Relaxed structures: K0.5Ag0.5NbO3/Sr0.5Pb0.5TiO3 on KTa0.5Sb0.5O3(001)

Each layer is strained to the substrate's lattice, and an alloy is one ordered cell. In a superlattice, the layers' middles were held while the interfaces relaxed.

Bulk Sr0.5Pb0.5TiO3, strained in its (001) plane, started from a⁻a⁻c⁻ tilts (Sr0.5Pb0.5TiO3), relaxed in r2SCAN:
{"group": "P2/c", "cell": {"a": 5.625, "b": 5.625, "c": 7.759, "beta": 90.01}, "sites": [["O", "2e", 0, 0.4762, 0.75], ["O", "2f", 0.5, 0.0257, 0.75], ["O", "4g", 0.2524, 0.2524, 0.0131], ["O", "4g", 0.2532, 0.2532, 0.4869], ["Pb", "2e", 0, 0.0052, 0.25], ["Sr", "2f", 0.5, 0.4982, 0.75], ["Ti", "2c", 0, 0.5, 0], ["Ti", "2d", 0.5, 0, 0]]}

A superlattice of the two layers (6 Ag, 5 K, 11 Nb, 72 O, 6 Pb, 7 Sr and 13 Ti atoms), relaxed in r2SCAN:
120
Lattice="5.625 0 0 0 5.625 0 0 0 47.0971" pbc="T T T"
O 4.232 1.463 0.014
O 4.195 4.271 0.036
Ti 2.829 2.672 0.059
Nb 0.006 5.484 0.09
O 0.048 0.094 2.009
Ag 0.008 2.681 1.973
O 2.74 2.796 1.994
K 2.818 5.563 1.995
O 4.252 4.203 3.944
O 4.178 1.387 3.973
O 1.349 1.469 4.036
Nb 2.802 2.678 3.952
O 1.45 4.287 3.994
Nb 0.007 5.482 4.019
O 5.608 0.014 5.97
Ag 5.61 2.744 5.993
O 2.831 2.827 5.976
K 2.814 5.596 5.982
Nb 0 0 7.957
O 1.407 1.405 7.957
O 4.22 1.407 7.956
Nb 2.812 2.812 7.957
O 1.405 4.218 7.959
O 4.218 4.22 7.957
K 2.813 -0.001 9.947
O 5.624 0.001 9.947
Ag 0 2.814 9.947
O 2.814 2.811 9.947
Nb 0 0 11.936
O 1.407 1.405 11.936
O 4.22 1.407 11.938
Nb 2.812 2.812 11.936
O 1.405 4.218 11.934
O 4.218 4.22 11.936
K 2.812 0.001 13.926
Ag 0 2.811 13.926
O 2.811 2.814 13.926
O 0.001 5.624 13.926
O 1.394 1.386 15.903
Nb 2.936 2.819 15.923
O 1.349 4.185 15.854
O 4.165 4.251 15.928
Nb 0.121 5.614 15.912
O 4.209 1.42 15.968
Ag 0.119 2.755 17.899
O 2.668 2.872 17.897
O 0.069 5.563 17.917
K 2.848 5.617 17.872
O 4.427 1.624 19.705
Nb 2.876 2.694 19.9
O 4.046 4.45 19.916
Nb 0.005 5.503 19.903
O 1.638 1.249 19.973
O 1.298 4.13 20.065
O 5.494 0.163 21.841
O 2.986 2.78 21.834
Ag 0.031 2.706 22.028
Sr 2.815 5.534 21.967
O 1.405 4.278 23.681
O 1.45 1.421 23.765
Ti 2.811 2.675 23.834
Ti 5.616 5.455 23.799
O 4.185 4.3 23.855
O 4.168 1.414 23.958
O 0.131 0.074 25.743
Pb 5.619 2.548 25.714
O 2.695 2.903 25.747
Sr 2.794 5.513 25.759
O 4.187 1.44 27.571
O 4.2 4.29 27.636
Ti 2.816 2.705 27.692
Ti 5.621 5.46 27.695
O 1.424 1.454 27.768
O 1.427 4.299 27.802
O 5.484 0.098 29.633
Pb 0.02 2.653 29.638
O 2.943 2.817 29.639
Sr 2.824 5.565 29.647
O 1.422 1.391 31.475
O 1.422 4.235 31.481
Ti 0 0 31.581
Ti 2.812 2.812 31.581
O 4.203 1.39 31.68
O 4.203 4.234 31.686
O 0.147 0.004 33.52
Sr 2.801 0.001 33.52
O 2.677 2.808 33.52
Pb 5.595 2.813 33.52
O 4.203 1.39 35.36
O 4.203 4.234 35.354
Ti 0 0 35.46
Ti 2.812 2.812 35.46
O 1.422 1.391 35.565
O 1.422 4.235 35.559
Pb 0.03 2.812 37.399
O 2.948 2.817 37.399
Sr 2.824 5.624 37.399
O 5.478 5.621 37.399
O 1.392 1.473 39.247
O 1.437 4.316 39.25
Ti 5.624 5.491 39.326
O 4.164 1.406 39.435
Ti 2.829 2.71 39.356
O 4.221 4.264 39.425
O 0.122 0.115 41.284
Pb 0.039 2.573 41.276
O 2.687 2.854 41.281
Sr 2.81 5.519 41.281
O 4.192 1.439 43.155
Ti 2.825 2.705 43.25
O 4.203 4.293 43.152
Ti 0.009 5.458 43.204
O 1.422 1.452 43.305
O 1.432 4.303 43.284
O 5.529 0.099 45.161
Pb 0.021 2.577 45.152
O 2.895 2.87 45.168
Sr 2.832 5.518 45.157
O 1.456 1.411 46.982
O 1.416 4.245 47.044
